Relaxed surfaces of Ni6Ga2Zn3Ir (P1)

Miller indices refer to the conventional cell with roughly a = 5.0 Å, b = 5.3 Å, c = 6.3 Å, alpha = 89.8°, beta = 83.5°, gamma = 122.0°. A slab's termination, or an adsorbate's site, needn't be the most stable one. Unless it was free, the lattice is the bulk crystal's, which may come from another functional.

A (001) slab (4 Ga, 2 Ir, 12 Ni and 6 Zn atoms), relaxed in RPBE with the first 8 atoms held:
24
Lattice="5.1473 0 0 2.2201 4.6478 0 0 0 24.9327" pbc="T T F"
Zn 2.158 1.426 11.354
Ir 4.743 1.417 11.386
Ni 3.254 3.778 11.405
Zn 5.849 3.752 11.409
Ni 2.636 0.107 13.535
Zn 3.634 2.429 13.524
Ga 0.091 0.13 13.593
Ni 6.249 2.45 13.578
Zn 2.928 1.919 7.008
Ga 6.694 4.279 7.131
Ni 5.509 1.959 7.313
Ni 4.106 4.231 7.263
Ni 3.307 0.526 9.217
Ni 1.798 2.835 9.248
Ni 0.729 0.484 9.259
Ga 4.331 2.88 9.3
Ni 1.469 0.978 15.592
Ni 4.013 1.01 15.618
Ga 5.094 3.414 15.598
Ni 2.499 3.304 15.658
Ir 5.474 1.949 17.601
Ni 3.996 4.252 17.646
Zn 2.89 1.912 17.896
Zn 6.598 4.276 17.978

A (001) slab with C added as an adsorbate (1 C, 4 Ga, 2 Ir, 12 Ni and 6 Zn atoms), relaxed in RPBE with the first 16 atoms held:
25
Lattice="5.1473 0 0 2.2201 4.6478 0 0 0 24.9327" pbc="T T F"
Zn 2.928 1.919 5.758
Ga 6.694 4.279 5.881
Ni 4.106 4.231 6.013
Ni 5.509 1.959 6.063
Ni 0.729 0.484 8.009
Ni 3.307 0.526 7.967
Ni 1.798 2.835 7.998
Ga 4.331 2.88 8.05
Zn 2.158 1.426 10.104
Ir 4.743 1.417 10.136
Ni 3.254 3.778 10.155
Zn 5.849 3.752 10.159
Ga 0.091 0.13 12.343
Ni 2.636 0.107 12.285
Zn 3.634 2.429 12.274
Ni 6.249 2.45 12.328
Ga 5.053 3.375 14.347
Ni 1.453 0.962 14.352
Ni 3.995 0.98 14.383
Ni 2.459 3.316 14.406
Zn 2.757 1.835 16.519
Ir 5.36 1.857 16.491
Ni 3.84 4.239 16.519
Zn 6.512 4.216 16.724
C 4.665 3.102 17.629

A (001) slab with C added as an adsorbate (1 C, 4 Ga, 2 Ir, 12 Ni and 6 Zn atoms), relaxed in RPBE with the first 16 atoms held:
25
Lattice="5.1473 0 0 2.2201 4.6478 0 0 0 24.9327" pbc="T T F"
Zn 2.928 1.919 5.758
Ga 6.694 4.279 5.881
Ni 4.106 4.231 6.013
Ni 5.509 1.959 6.063
Ni 0.729 0.484 8.009
Ni 3.307 0.526 7.967
Ni 1.798 2.835 7.998
Ga 4.331 2.88 8.05
Zn 2.158 1.426 10.104
Ir 4.743 1.417 10.136
Ni 3.254 3.778 10.155
Zn 5.849 3.752 10.159
Ga 0.091 0.13 12.343
Ni 2.636 0.107 12.285
Zn 3.634 2.429 12.274
Ni 6.249 2.45 12.328
Ni 1.445 0.964 14.346
Ni 4.02 0.988 14.356
Ni 2.474 3.302 14.398
Ga 5.062 3.409 14.365
Zn 2.788 1.73 16.48
Ir 5.348 1.672 16.517
Ni 3.842 4.005 16.566
Zn 6.366 3.977 16.891
C 0.721 0.429 17.741
